Relaxed crystal structures

In3Si23 (Pm-3n), relaxed in r2SCAN:
{"group": "Pm-3n", "cell": {"a": 10.189}, "sites": [["In", "6c", 0.25, 0, 0.5], ["Si", "6d", 0.25, 0.5, 0], ["Si", "16i", 0.1842, 0.1842, 0.1842], ["Si", "24k", 0, 0.1173, 0.3074]]}

BaSi2 (P-3m1), relaxed in r2SCAN:
{"group": "P-3m1", "cell": {"a": 4.058, "c": 5.37}, "sites": [["Ba", "1a", 0, 0, 0], ["Si", "2d", "1/3", "2/3", 0.4365]]}

KSi2 (P-3m1), relaxed in r2SCAN:
{"group": "P-3m1", "cell": {"a": 3.939, "c": 5.671}, "sites": [["K", "1a", 0, 0, 0], ["Si", "2d", "1/3", "2/3", 0.4487]]}

KSi18As6 (P-31m), relaxed in r2SCAN:
{"group": "P-31m", "cell": {"a": 6.544, "c": 16.201}, "sites": [["K", "1a", 0, 0, 0], ["As", "6k", 0.3336, 0, 0.1699], ["Si", "6k", 0.6679, 0, 0.2336], ["Si", "6k", 0.6665, 0, 0.3779], ["Si", "2e", 0, 0, 0.427], ["Si", "4h", "1/3", "2/3", 0.4272]]}

InSi18As6 (P-31m), relaxed in r2SCAN:
{"group": "P-31m", "cell": {"a": 6.551, "c": 15.42}, "sites": [["In", "1a", 0, 0, 0], ["As", "6k", 0.3334, 0, 0.1519], ["Si", "6k", 0.6698, 0, 0.2195], ["Si", "6k", 0.6674, 0, 0.3713], ["Si", "2e", 0, 0, 0.4236], ["Si", "4h", "1/3", "2/3", 0.4233]]}

InSi54As18 (P-3m1), relaxed in r2SCAN:
{"group": "P-3m1", "cell": {"a": 11.325, "c": 15.025}, "sites": [["In", "1a", 0, 0, 0], ["As", "6i", 0.1116, 0.8884, 0.1459], ["As", "6i", 0.4441, 0.5559, 0.1404], ["As", "6i", 0.778, 0.222, 0.141], ["Si", "6i", 0.2248, 0.7752, 0.2123], ["Si", "6i", 0.5553, 0.4447, 0.2103], ["Si", "6i", 0.888, 0.112, 0.2132], ["Si", "6i", 0.2229, 0.7771, 0.3682], ["Si", "6i", 0.5554, 0.4446, 0.3661], ["Si", "6i", 0.8886, 0.1114, 0.3688], ["Si", "2c", 0, 0, 0.4216], ["Si", "2d", "1/3", "2/3", 0.4239], ["Si", "2d", "1/3", "2/3", 0.5808], ["Si", "12j", 0.334, -0.0002, 0.4215]]}

InSi24As8 (P-3m1), relaxed in r2SCAN:
{"group": "P-3m1", "cell": {"a": 7.556, "c": 15.428}, "sites": [["In", "1a", 0, 0, 0], ["As", "6i", 0.1661, 0.8339, 0.1524], ["As", "2d", "1/3", "2/3", 0.8496], ["Si", "6i", 0.8325, 0.1675, 0.2195], ["Si", "2d", "1/3", "2/3", 0.2199], ["Si", "6i", 0.8332, 0.1668, 0.3713], ["Si", "2d", "1/3", "2/3", 0.3714], ["Si", "2c", 0, 0, 0.4236], ["Si", "6i", 0.4999, 0.5001, 0.4235]]}

GaSi18As6 (P-31m), relaxed in r2SCAN:
{"group": "P-31m", "cell": {"a": 6.56, "c": 14.658}, "sites": [["Ga", "1a", 0, 0, 0], ["As", "6k", 0.3313, 0, 0.1338], ["Si", "6k", 0.67, 0, 0.2049], ["Si", "6k", 0.6673, 0, 0.3647], ["Si", "2e", 0, 0, 0.4197], ["Si", "4h", "1/3", "2/3", 0.4194]]}

TlSi18As6 (P-31m), relaxed in r2SCAN:
{"group": "P-31m", "cell": {"a": 6.542, "c": 15.85}, "sites": [["Tl", "1a", 0, 0, 0], ["As", "6k", 0.3335, 0, 0.1615], ["Si", "6k", 0.6686, 0, 0.2272], ["Si", "6k", 0.6668, 0, 0.3748], ["Si", "2e", 0, 0, 0.4255], ["Si", "4h", "1/3", "2/3", 0.4255]]}

InSi24Sb8 (P-3m1), relaxed in r2SCAN:
{"group": "P-3m1", "cell": {"a": 7.859, "c": 15.776}, "sites": [["In", "1a", 0, 0, 0], ["Sb", "6i", 0.1672, 0.8328, 0.1526], ["Sb", "2d", "1/3", "2/3", 0.8503], ["Si", "6i", 0.8324, 0.1676, 0.2294], ["Si", "2d", "1/3", "2/3", 0.2315], ["Si", "6i", 0.8333, 0.1667, 0.3782], ["Si", "2d", "1/3", "2/3", 0.3796], ["Si", "2c", 0, 0, 0.4251], ["Si", "6i", 0.5001, 0.4999, 0.4253]]}

InSi32Sb8 (R-3m), relaxed in r2SCAN:
{"group": "R-3m", "cell": {"a": 7.824, "c": 56.851}, "sites": [["In", "3a", 0, 0, 0], ["Sb", "18h", 0.1675, 0.8325, 0.0426], ["Sb", "6c", 0, 0, 0.2918], ["Si", "18h", 0.8321, 0.1679, 0.0639], ["Si", "6c", 0, 0, 0.3981], ["Si", "18h", 0.8331, 0.1669, 0.1052], ["Si", "6c", 0, 0, 0.4393], ["Si", "6c", 0, 0, 0.1182], ["Si", "18h", 0.5005, 0.4995, 0.1187], ["Si", "6c", 0, 0, 0.1597], ["Si", "18h", 0.5004, 0.4996, 0.1602]]}

TlSi24As8 (P-3m1), relaxed in r2SCAN:
{"group": "P-3m1", "cell": {"a": 7.55, "c": 15.865}, "sites": [["Tl", "1a", 0, 0, 0], ["As", "6i", 0.1659, 0.8341, 0.1621], ["As", "2d", "1/3", "2/3", 0.8397], ["Si", "6i", 0.8324, 0.1676, 0.2275], ["Si", "2d", "1/3", "2/3", 0.2269], ["Si", "6i", 0.8332, 0.1668, 0.375], ["Si", "2d", "1/3", "2/3", 0.3745], ["Si", "2c", 0, 0, 0.4257], ["Si", "6i", 0.4999, 0.5001, 0.4256]]}

InSi18As6 (C2/m), relaxed in r2SCAN:
{"group": "C2/m", "cell": {"a": 6.548, "b": 11.339, "c": 15.865, "beta": 97.87}, "sites": [["In", "2a", 0, 0, 0], ["As", "4i", 0.7216, 0, 0.1591], ["As", "8j", 0.7187, 0.3344, 0.1592], ["Si", "4i", 0.0754, 0, 0.2269], ["Si", "8j", 0.0747, 0.3334, 0.2243], ["Si", "4i", 0.1249, 0, 0.3752], ["Si", "8j", 0.1246, 0.3334, 0.3733], ["Si", "4i", 0.4754, 0, 0.4248], ["Si", "8j", 0.4747, 0.3328, 0.4248]]}

InSi18As6 (P1), relaxed in r2SCAN:
{"group": "P1", "cell": {"a": 8.656, "b": 8.643, "c": 8.633, "alpha": 107.69, "beta": 107.49, "gamma": 107.07}, "sites": [["In", "1a", 0.1363, 0.3796, 0.4373], ["Si", "1a", 0.3139, 0.7815, 0.9396], ["Si", "1a", 0.4678, 0.1443, 0.3822], ["Si", "1a", 0.6245, 0.542, 0.8455], ["Si", "1a", 0.7624, 0.9204, 0.302], ["Si", "1a", 0.9235, 0.3087, 0.7765], ["Si", "1a", 0.0832, 0.7021, 0.23], ["Si", "1a", 0.2254, 0.0723, 0.6954], ["Si", "1a", 0.3854, 0.461, 0.1454], ["Si", "1a", 0.5388, 0.8468, 0.6158], ["Si", "1a", 0.6866, 0.2272, 0.0779], ["Si", "1a", 0.8301, 0.6202, 0.5313], ["As", "1a", 0.7667, 0.771, 0.7681], ["As", "1a", 0.8819, 0.0945, 0.1655], ["As", "1a", 0.0484, 0.535, 0.6887], ["As", "1a", 0.1954, 0.9235, 0.1278], ["As", "1a", 0.3731, 0.2802, 0.6003], ["Si", "1a", 0.5187, 0.6685, 0.0518], ["Si", "1a", 0.6808, 0.0574, 0.5252], ["Si", "1a", 0.8308, 0.4443, 0.9892], ["Si", "1a", 0.9786, 0.8294, 0.4386], ["As", "1a", 0.1243, 0.1986, 0.9104], ["Si", "1a", 0.2989, 0.6123, 0.3546], ["Si", "1a", 0.4382, 0.9795, 0.8276], ["Si", "1a", 0.5902, 0.3614, 0.287]]}

InSi18As6 (P1), relaxed in r2SCAN:
{"group": "P1", "cell": {"a": 6.673, "b": 8.667, "c": 10.216, "alpha": 94.73, "beta": 71.21, "gamma": 74.86}, "sites": [["In", "1a", 0.415, 0.2233, 0.0566], ["Si", "1a", 0.7548, 0.4739, 0.1517], ["Si", "1a", 0.146, 0.7133, 0.2378], ["Si", "1a", 0.5451, 0.9185, 0.3131], ["Si", "1a", 0.9103, 0.1534, 0.3946], ["Si", "1a", 0.3114, 0.3911, 0.4678], ["Si", "1a", 0.693, 0.6134, 0.5372], ["Si", "1a", 0.0771, 0.8429, 0.6144], ["Si", "1a", 0.4633, 0.0731, 0.6927], ["Si", "1a", 0.8483, 0.3111, 0.7702], ["Si", "1a", 0.2266, 0.5483, 0.8372], ["Si", "1a", 0.6249, 0.7682, 0.9114], ["As", "1a", 0.981, 0.8095, 0.8548], ["As", "1a", 0.3353, -0.0022, 0.9162], ["As", "1a", 0.8178, 0.2368, -0.0066], ["As", "1a", 0.1196, 0.507, 0.0776], ["Si", "1a", 0.515, 0.7252, 0.1481], ["As", "1a", 0.9042, 0.9593, 0.2166], ["As", "1a", 0.2841, 0.1719, 0.3192], ["Si", "1a", 0.678, 0.4053, 0.38], ["Si", "1a", 0.0575, 0.6345, 0.46], ["Si", "1a", 0.4413, 0.8627, 0.541], ["Si", "1a", 0.8243, 0.0958, 0.6234], ["Si", "1a", 0.2136, 0.3263, 0.6943], ["Si", "1a", 0.5964, 0.5561, 0.7674]]}
